Relaxed crystal structures

Sc6ReAs2 (P-62m), relaxed in r2SCAN:
{"group": "P-62m", "cell": {"a": 7.285, "c": 4.001}, "sites": [["Sc", "3f", 0.4047, 0, 0], ["Sc", "3g", 0.7556, 0, 0.5], ["Re", "1a", 0, 0, 0], ["As", "2d", "1/3", "2/3", 0.5]]}

Sc2VN3 (P63/mmc), relaxed in r2SCAN:
{"group": "P6_3/mmc", "cell": {"a": 3.04, "c": 15.362}, "sites": [["V", "2b", 0, 0, 0.25], ["Sc", "4f", "1/3", "2/3", 0.0861], ["N", "4f", "1/3", "2/3", 0.671], ["N", "2a", 0, 0, 0]]}

MnSc2N3 (C2/m), relaxed in r2SCAN:
{"group": "C2/m", "cell": {"a": 5.629, "b": 3.039, "c": 7.582, "beta": 94.6}, "sites": [["Mn", "2a", 0, 0, 0], ["Sc", "4i", 0.3186, 0, 0.3265], ["N", "4i", 0.631, 0, 0.1599], ["N", "2c", 0, 0, 0.5]]}
